Relaxed crystal structures

InGaSe3 (R3m), relaxed in r2SCAN+rVV10:
{"group": "R3m", "cell": {"a": 3.921, "c": 28.434}, "sites": [["In", "3a", 0, 0, 0.7165], ["Ga", "3a", 0, 0, 0.5245], ["Se", "3a", 0, 0, 0.001], ["Se", "3a", 0, 0, 0.442], ["Se", "3a", 0, 0, 0.2277]]}

AlSiSe3 (R-3), relaxed in r2SCAN+rVV10:
{"group": "R-3", "cell": {"a": 6.279, "c": 19.865}, "sites": [["Al", "6c", 0, 0, 0.1665], ["Si", "6c", 0, 0, 0.4436], ["Se", "18f", 0.3342, 0.0217, 0.0845]]}

BiSiSe3 (R-3), relaxed in r2SCAN+rVV10:
{"group": "R-3", "cell": {"a": 6.797, "c": 20.547}, "sites": [["Bi", "6c", 0, 0, 0.167], ["Si", "6c", 0, 0, 0.4442], ["Se", "18f", 0.3316, 0.9856, 0.0758]]}

CsGaSe3 (P21/c), relaxed in r2SCAN:
{"group": "P2_1/c", "cell": {"a": 7.82, "b": 13.156, "c": 6.799, "beta": 105.86}, "sites": [["Cs", "4e", 0.2526, 0.9189, 0.7847], ["Ga", "4e", 0.8161, 0.7713, 0.8475], ["Se", "4e", -0.007, 0.8261, 0.175], ["Se", "4e", 0.5536, 0.6747, 0.8563], ["Se", "4e", 0.7041, 0.9214, 0.6483]]}

PbSiSe3 (P21/c), relaxed in r2SCAN+rVV10:
{"group": "P2_1/c", "cell": {"a": 6.826, "b": 11.796, "c": 6.998, "beta": 97.76}, "sites": [["Pb", "4e", 0.8451, 0.9508, 0.2264], ["Si", "4e", 0.3172, 0.7775, 0.1669], ["Se", "4e", 0.5347, 0.7493, 0.947], ["Se", "4e", 0.0405, 0.6742, 0.1375], ["Se", "4e", 0.2529, 0.9666, 0.1763]]}

InSiSe3 (C2/m), relaxed in r2SCAN+rVV10:
{"group": "C2/m", "cell": {"a": 6.517, "b": 11.293, "c": 7.158, "beta": 107.55}, "sites": [["In", "4g", 0, 0.3327, 0], ["Si", "4i", 0.0561, 0, 0.1671], ["Se", "4i", 0.7499, 0, 0.2589], ["Se", "8j", 0.2547, 0.1682, 0.2591]]}

InSiSe3 (P21/c), relaxed in r2SCAN+rVV10:
{"group": "P2_1/n", "cell": {"a": 12.067, "b": 6.05, "c": 6.952, "beta": 96.63}, "sites": [["In", "4e", 0.1619, 0.4799, 0.9715], ["Si", "4e", 0.0764, 0.4335, 0.4303], ["Se", "4e", 0.1706, 0.7198, 0.3134], ["Se", "4e", 1.0088, 0.2398, 0.1597], ["Se", "4e", 0.1594, 0.2009, 0.661]]}
